Relaxed structures from a DFT study of the step SiH2Cl2(g) → SiHCl2* + H* (at the two atoms of one dimer (bare Si and bare Si)) on clean Si(001)-2×1

They can include metastable forms, forms that only their symmetry keeps from distorting, and reference structures, such as a clean host or a free molecule. Many lattices were held, and may come from another functional. Learned potentials proposed many of the starting structures, and made any amorphous part.

A slab (2 Cl, 34 H and 113 Si atoms), relaxed in r2SCAN+rVV10 with the first 64 atoms held:
149
Lattice="15.3748 0 0 0 15.3748 0 0 0 22" pbc="T T F"
H 1.922 0.789 4.75
H 5.766 0.789 4.75
H 9.609 0.789 4.75
H 13.453 0.789 4.75
H 1.922 3.055 4.75
H 5.766 3.055 4.75
H 9.609 3.055 4.75
H 13.453 3.055 4.75
H 1.922 4.633 4.75
H 5.766 4.633 4.75
H 9.609 4.633 4.75
H 13.453 4.633 4.75
H 1.922 6.899 4.75
H 5.766 6.899 4.75
H 9.609 6.899 4.75
H 13.453 6.899 4.75
H 1.922 8.476 4.75
H 5.766 8.476 4.75
H 9.609 8.476 4.75
H 13.453 8.476 4.75
H 1.922 10.742 4.75
H 5.766 10.742 4.75
H 9.609 10.742 4.75
H 13.453 10.742 4.75
H 1.922 12.32 4.75
H 5.766 12.32 4.75
H 9.609 12.32 4.75
H 13.453 12.32 4.75
H 1.922 14.586 4.75
H 5.766 14.586 4.75
H 9.609 14.586 4.75
H 13.453 14.586 4.75
Si 1.922 1.922 5.718
Si 5.766 1.922 5.718
Si 9.609 1.922 5.718
Si 13.453 1.922 5.718
Si 1.922 5.766 5.718
Si 5.766 5.766 5.718
Si 9.609 5.766 5.718
Si 13.453 5.766 5.718
Si 1.922 9.609 5.718
Si 5.766 9.609 5.718
Si 9.609 9.609 5.718
Si 13.453 9.609 5.718
Si 1.922 13.453 5.718
Si 5.766 13.453 5.718
Si 9.609 13.453 5.718
Si 13.453 13.453 5.718
Si 0 1.922 7.077
Si 3.844 1.922 7.077
Si 7.687 1.922 7.077
Si 11.531 1.922 7.077
Si 0 5.766 7.077
Si 3.844 5.766 7.077
Si 7.687 5.766 7.077
Si 11.531 5.766 7.077
Si 0 9.609 7.077
Si 3.844 9.609 7.077
Si 7.687 9.609 7.077
Si 11.531 9.609 7.077
Si 0 13.453 7.077
Si 3.844 13.453 7.077
Si 7.687 13.453 7.077
Si 11.531 13.453 7.077
Si 3.862 0 8.437
Si 7.624 0 8.432
Si 11.543 0 8.437
Si 15.311 0 8.43
Si 3.903 3.841 8.427
Si 7.672 3.842 8.433
Si 11.59 3.843 8.434
Si 15.355 3.844 8.435
Si 3.858 7.687 8.433
Si 7.631 7.687 8.427
Si 11.56 7.687 8.427
Si 15.313 7.687 8.431
Si 3.902 11.533 8.427
Si 7.672 11.533 8.433
Si 11.59 11.531 8.434
Si 15.355 11.531 8.435
Si 1.89 0 9.688
Si 9.574 0 9.695
Si 1.951 3.843 9.687
Si 9.635 3.844 9.697
Si 1.891 7.687 9.69
Si 9.591 7.687 9.673
Si 1.951 11.531 9.687
Si 9.636 11.532 9.696
Si 5.741 0 9.894
Si 13.425 0 9.889
Si 5.789 3.834 9.878
Si 13.478 3.846 9.892
Si 5.742 7.687 9.878
Si 13.431 7.687 9.892
Si 5.789 11.541 9.878
Si 13.478 11.529 9.892
Si 1.923 1.922 11.012
Si 9.609 1.921 11.024
Si 1.922 5.764 11.014
Si 9.65 5.773 10.996
Si 1.923 9.61 11.013
Si 9.651 9.602 10.994
Si 1.923 13.452 11.013
Si 9.609 13.454 11.025
Si 5.77 1.923 11.303
Si 13.454 1.921 11.296
Si 5.75 5.758 11.273
Si 13.446 5.765 11.301
Si 5.749 9.616 11.272
Si 13.446 9.61 11.301
Si 5.77 13.452 11.302
Si 13.454 13.454 11.296
Si 0.108 1.815 12.547
Si 3.738 2.029 12.547
Si 3.738 5.655 12.547
Si 11.41 5.71 12.544
Si 7.796 5.788 12.478
Si 0.104 5.869 12.544
Si 0.105 9.504 12.545
Si 7.797 9.587 12.473
Si 3.738 9.721 12.547
Si 11.41 9.667 12.543
Si 3.739 13.347 12.547
Si 0.108 13.557 12.547
Si 7.795 1.809 12.565
Si 11.43 2.024 12.553
Si 11.43 13.352 12.554
Si 7.794 13.564 12.566
Si 2.855 0 13.282
Si 10.545 0 13.293
Si 0.992 3.844 13.282
Si 8.727 3.812 13.299
Si 2.862 7.688 13.279
Si 0.992 11.529 13.283
Si 8.725 11.561 13.3
Si 8.474 7.689 13.69
Si 10.876 7.689 13.718
Si 0.631 -0.001 14.002
Si 8.318 0 14.016
Si 3.218 3.842 14.007
Si 10.944 3.861 13.984
Si 0.638 7.686 13.994
Si 3.219 11.533 14.007
Si 10.943 11.514 13.984
H 11.344 7.69 15.134
H 5.995 7.681 15.739
Si 7.475 7.709 15.783
Cl 8.083 6.06 16.841
Cl 8.023 9.422 16.771

A slab (2 Cl, 34 H and 113 Si atoms), relaxed in rev-vdW-DF2 with the first 64 atoms held:
149
Lattice="15.3748 0 0 0 15.3748 0 0 0 22" pbc="T T F"
H 1.922 0.789 4.75
H 5.766 0.789 4.75
H 9.609 0.789 4.75
H 13.453 0.789 4.75
H 1.922 3.055 4.75
H 5.766 3.055 4.75
H 9.609 3.055 4.75
H 13.453 3.055 4.75
H 1.922 4.633 4.75
H 5.766 4.633 4.75
H 9.609 4.633 4.75
H 13.453 4.633 4.75
H 1.922 6.899 4.75
H 5.766 6.899 4.75
H 9.609 6.899 4.75
H 13.453 6.899 4.75
H 1.922 8.476 4.75
H 5.766 8.476 4.75
H 9.609 8.476 4.75
H 13.453 8.476 4.75
H 1.922 10.742 4.75
H 5.766 10.742 4.75
H 9.609 10.742 4.75
H 13.453 10.742 4.75
H 1.922 12.32 4.75
H 5.766 12.32 4.75
H 9.609 12.32 4.75
H 13.453 12.32 4.75
H 1.922 14.586 4.75
H 5.766 14.586 4.75
H 9.609 14.586 4.75
H 13.453 14.586 4.75
Si 1.922 1.922 5.718
Si 5.766 1.922 5.718
Si 9.609 1.922 5.718
Si 13.453 1.922 5.718
Si 1.922 5.766 5.718
Si 5.766 5.766 5.718
Si 9.609 5.766 5.718
Si 13.453 5.766 5.718
Si 1.922 9.609 5.718
Si 5.766 9.609 5.718
Si 9.609 9.609 5.718
Si 13.453 9.609 5.718
Si 1.922 13.453 5.718
Si 5.766 13.453 5.718
Si 9.609 13.453 5.718
Si 13.453 13.453 5.718
Si 0 1.922 7.077
Si 3.844 1.922 7.077
Si 7.687 1.922 7.077
Si 11.531 1.922 7.077
Si 0 5.766 7.077
Si 3.844 5.766 7.077
Si 7.687 5.766 7.077
Si 11.531 5.766 7.077
Si 0 9.609 7.077
Si 3.844 9.609 7.077
Si 7.687 9.609 7.077
Si 11.531 9.609 7.077
Si 0 13.453 7.077
Si 3.844 13.453 7.077
Si 7.687 13.453 7.077
Si 11.531 13.453 7.077
Si 3.861 0 8.449
Si 7.624 0 8.446
Si 11.542 0 8.45
Si 15.31 0 8.444
Si 3.902 3.841 8.44
Si 7.674 3.842 8.445
Si 11.591 3.843 8.447
Si 15.355 3.844 8.446
Si 3.857 7.687 8.445
Si 7.631 7.687 8.439
Si 11.56 7.687 8.439
Si 15.313 7.687 8.444
Si 3.902 11.534 8.44
Si 7.674 11.533 8.445
Si 11.591 11.532 8.446
Si 15.356 11.531 8.447
Si 1.891 0 9.714
Si 9.574 0 9.723
Si 1.95 3.843 9.713
Si 9.636 3.842 9.722
Si 1.892 7.687 9.717
Si 9.592 7.687 9.697
Si 1.95 11.531 9.713
Si 9.636 11.534 9.722
Si 5.74 0 9.915
Si 13.423 0 9.909
Si 5.791 3.833 9.897
Si 13.48 3.846 9.912
Si 5.741 7.687 9.896
Si 13.43 7.687 9.913
Si 5.791 11.542 9.897
Si 13.48 11.529 9.912
Si 1.924 1.922 11.049
Si 9.654 5.772 11.031
Si 9.655 9.603 11.029
Si 9.611 1.921 11.065
Si 1.923 5.763 11.052
Si 1.923 9.611 11.052
Si 1.924 13.452 11.051
Si 9.611 13.453 11.066
Si 5.771 1.923 11.333
Si 13.455 1.921 11.325
Si 5.747 5.758 11.298
Si 13.446 5.764 11.33
Si 5.746 9.616 11.297
Si 13.447 9.61 11.331
Si 5.771 13.452 11.332
Si 13.456 13.453 11.324
Si 7.792 5.784 12.515
Si 7.792 9.589 12.51
Si 0.104 1.806 12.593
Si 7.791 1.799 12.615
Si 3.743 2.039 12.593
Si 11.437 2.033 12.601
Si 3.743 5.646 12.594
Si 11.415 5.699 12.59
Si 0.1 5.879 12.591
Si 0.101 9.495 12.591
Si 3.743 9.731 12.595
Si 11.415 9.677 12.588
Si 3.744 13.338 12.594
Si 11.438 13.342 12.603
Si 0.104 13.566 12.594
Si 7.79 13.573 12.616
Si 2.853 0.001 13.329
Si 10.545 0 13.342
Si 0.995 3.844 13.331
Si 2.862 7.688 13.328
Si 0.996 11.529 13.331
Si 8.735 3.808 13.351
Si 8.733 11.563 13.352
Si 8.476 7.688 13.73
Si 10.888 7.688 13.765
Si 0.613 -0.001 14.093
Si 8.302 -0.001 14.112
Si 3.238 3.842 14.099
Si 10.969 3.863 14.079
Si 0.62 7.687 14.087
Si 3.239 11.534 14.101
Si 10.969 11.511 14.079
H 11.354 7.689 15.197
H 5.951 7.679 15.774
Si 7.446 7.705 15.819
Cl 7.993 9.433 16.823
Cl 8.052 6.041 16.892

A slab (2 Cl, 34 H and 113 Si atoms), relaxed in PBEsol with the first 64 atoms held:
149
Lattice="15.3748 0 0 0 15.3748 0 0 0 22" pbc="T T F"
H 1.922 0.789 4.75
H 5.766 0.789 4.75
H 9.609 0.789 4.75
H 13.453 0.789 4.75
H 1.922 3.055 4.75
H 5.766 3.055 4.75
H 9.609 3.055 4.75
H 13.453 3.055 4.75
H 1.922 4.633 4.75
H 5.766 4.633 4.75
H 9.609 4.633 4.75
H 13.453 4.633 4.75
H 1.922 6.899 4.75
H 5.766 6.899 4.75
H 9.609 6.899 4.75
H 13.453 6.899 4.75
H 1.922 8.476 4.75
H 5.766 8.476 4.75
H 9.609 8.476 4.75
H 13.453 8.476 4.75
H 1.922 10.742 4.75
H 5.766 10.742 4.75
H 9.609 10.742 4.75
H 13.453 10.742 4.75
H 1.922 12.32 4.75
H 5.766 12.32 4.75
H 9.609 12.32 4.75
H 13.453 12.32 4.75
H 1.922 14.586 4.75
H 5.766 14.586 4.75
H 9.609 14.586 4.75
H 13.453 14.586 4.75
Si 1.922 1.922 5.718
Si 5.766 1.922 5.718
Si 9.609 1.922 5.718
Si 13.453 1.922 5.718
Si 1.922 5.766 5.718
Si 5.766 5.766 5.718
Si 9.609 5.766 5.718
Si 13.453 5.766 5.718
Si 1.922 9.609 5.718
Si 5.766 9.609 5.718
Si 9.609 9.609 5.718
Si 13.453 9.609 5.718
Si 1.922 13.453 5.718
Si 5.766 13.453 5.718
Si 9.609 13.453 5.718
Si 13.453 13.453 5.718
Si 0 1.922 7.077
Si 3.844 1.922 7.077
Si 7.687 1.922 7.077
Si 11.531 1.922 7.077
Si 0 5.766 7.077
Si 3.844 5.766 7.077
Si 7.687 5.766 7.077
Si 11.531 5.766 7.077
Si 0 9.609 7.077
Si 3.844 9.609 7.077
Si 7.687 9.609 7.077
Si 11.531 9.609 7.077
Si 0 13.453 7.077
Si 3.844 13.453 7.077
Si 7.687 13.453 7.077
Si 11.531 13.453 7.077
Si 3.861 0 8.436
Si 7.618 0 8.431
Si 11.543 0 8.436
Si 15.305 0 8.43
Si 3.908 3.842 8.427
Si 7.672 3.842 8.433
Si 11.594 3.844 8.435
Si 15.354 3.844 8.434
Si 3.858 7.687 8.432
Si 7.625 7.687 8.427
Si 11.56 7.687 8.426
Si 15.306 7.687 8.431
Si 3.907 11.533 8.427
Si 7.673 11.532 8.433
Si 11.594 11.531 8.435
Si 15.355 11.531 8.434
Si 1.888 0 9.687
Si 9.571 0 9.694
Si 1.952 3.843 9.686
Si 9.636 3.844 9.699
Si 1.889 7.687 9.689
Si 9.59 7.687 9.672
Si 1.952 11.532 9.686
Si 9.637 11.532 9.698
Si 5.737 0 9.894
Si 13.42 0 9.888
Si 5.793 3.834 9.879
Si 13.481 3.846 9.892
Si 5.738 7.687 9.879
Si 13.427 7.687 9.893
Si 5.793 11.541 9.879
Si 13.481 11.529 9.892
Si 1.923 1.922 11.014
Si 9.61 1.92 11.027
Si 1.921 5.764 11.016
Si 9.648 5.774 11.002
Si 1.921 9.611 11.016
Si 9.649 9.601 10.999
Si 1.923 13.452 11.016
Si 9.61 13.455 11.029
Si 5.77 1.922 11.3
Si 13.455 1.92 11.29
Si 5.746 5.758 11.27
Si 13.444 5.765 11.298
Si 5.745 9.616 11.27
Si 13.444 9.61 11.299
Si 5.77 13.452 11.299
Si 13.455 13.454 11.29
Si 0.105 1.798 12.544
Si 3.74 2.046 12.545
Si 3.738 5.638 12.547
Si 11.412 5.694 12.544
Si 7.791 5.79 12.48
Si 0.1 5.886 12.541
Si 0.101 9.487 12.542
Si 7.79 9.583 12.476
Si 3.737 9.74 12.547
Si 11.411 9.682 12.543
Si 3.741 13.331 12.546
Si 0.104 13.574 12.545
Si 7.793 1.788 12.564
Si 11.435 2.038 12.551
Si 11.436 13.337 12.552
Si 7.792 13.584 12.565
Si 2.838 0.001 13.233
Si 10.53 0 13.246
Si 1.006 3.844 13.233
Si 8.751 3.802 13.248
Si 2.844 7.689 13.231
Si 1.006 11.529 13.234
Si 8.749 11.57 13.25
Si 8.488 7.688 13.695
Si 10.886 7.688 13.703
Si 0.63 -0.001 14.026
Si 8.319 -0.001 14.047
Si 3.215 3.841 14.032
Si 10.951 3.86 14.01
Si 0.636 7.686 14.019
Si 3.216 11.536 14.033
Si 10.95 11.515 14.009
H 11.349 7.689 15.137
H 6.012 7.668 15.783
Si 7.509 7.704 15.808
Cl 8.052 9.423 16.802
Cl 8.134 6.059 16.874
